Relaxed point defects in Ta2Te (P4/nmm)

Each is one defect in a periodic cell, named by the atoms that it adds and removes. Nearby atoms may have rearranged, and its site needn't be the most stable one. Unless it was free, the lattice is the bulk crystal's, which may come from another functional.

One Ta vacancy (Ta31Te16), relaxed in r2SCAN+rVV10:
47
Lattice="6.8948 6.8948 0 -6.8948 6.8948 0 0 0 10.8763" pbc="T T T"
Ta 0.862 0.862 0.771
Ta -2.586 4.309 0.768
Ta 0.862 4.303 0.756
Ta 4.309 4.309 0.768
Ta -2.592 7.757 0.756
Ta 0.862 7.757 0.761
Ta 4.315 7.757 0.756
Ta 0.862 11.21 0.756
Ta -0.867 2.591 2.287
Ta 2.591 2.591 2.287
Ta -4.304 6.028 2.287
Ta -0.866 6.029 2.301
Ta 2.589 6.029 2.301
Ta 6.028 6.028 2.287
Ta -0.866 9.484 2.301
Ta 2.589 9.484 2.301
Te 0.862 0.862 3.825
Te -2.586 4.309 3.817
Te 0.862 4.325 3.806
Te 4.309 4.309 3.817
Te -2.57 7.757 3.806
Te 0.862 7.757 3.791
Te 4.294 7.757 3.806
Te 0.862 11.189 3.806
Te -0.863 6.032 7.04
Te 2.586 6.032 7.04
Te -0.863 9.481 7.04
Te 2.586 9.481 7.04
Te -0.86 2.583 7.169
Te 2.583 2.583 7.169
Te -4.311 6.035 7.169
Te 6.035 6.035 7.169
Ta -2.586 4.309 8.533
Ta 4.309 4.309 8.533
Ta 0.862 4.334 8.566
Ta -2.561 7.757 8.566
Ta 0.862 7.757 8.565
Ta 4.285 7.757 8.566
Ta 0.862 11.18 8.566
Ta -0.822 2.546 10.106
Ta 2.546 2.546 10.106
Ta -0.867 6.028 10.107
Ta 2.591 6.028 10.107
Ta -4.349 6.073 10.106
Ta 6.073 6.073 10.106
Ta -0.867 9.485 10.107
Ta 2.591 9.485 10.107

One Te vacancy (Ta32Te15), relaxed in r2SCAN+rVV10:
47
Lattice="6.8948 6.8948 0 -6.8948 6.8948 0 0 0 10.8763" pbc="T T T"
Ta 0.862 0.862 0.775
Ta -2.586 4.309 0.764
Ta 0.862 4.316 0.768
Ta 4.309 4.309 0.764
Ta -2.579 7.757 0.768
Ta 0.862 7.757 0.796
Ta 4.303 7.757 0.768
Ta 0.862 11.198 0.768
Ta -0.815 2.539 2.23
Ta 2.539 2.539 2.23
Ta -4.356 6.08 2.23
Ta 6.08 6.08 2.23
Ta -0.837 6.058 2.333
Ta 2.561 6.058 2.333
Ta -0.837 9.456 2.333
Ta 2.561 9.456 2.333
Te 0.862 4.161 3.82
Te -2.586 4.309 3.752
Te 4.309 4.309 3.752
Te -2.733 7.757 3.82
Te 4.457 7.757 3.82
Te 0.862 11.352 3.82
Te 0.862 7.757 3.886
Te -0.858 2.582 7.053
Te 2.582 2.582 7.053
Te -4.313 6.036 7.053
Te -0.861 6.034 7.077
Te 2.585 6.034 7.077
Te 6.036 6.036 7.053
Te -0.861 9.48 7.077
Te 2.585 9.48 7.077
Ta 0.862 0.862 8.513
Ta -2.586 4.309 8.618
Ta 0.862 4.308 8.582
Ta 4.309 4.309 8.618
Ta -2.587 7.757 8.582
Ta 0.862 7.757 8.574
Ta 4.311 7.757 8.582
Ta 0.862 11.205 8.582
Ta -0.858 2.582 10.1
Ta 2.582 2.582 10.1
Ta -4.313 6.036 10.1
Ta -0.858 6.037 10.127
Ta 2.582 6.037 10.127
Ta 6.036 6.036 10.1
Ta -0.858 9.476 10.127
Ta 2.582 9.476 10.127
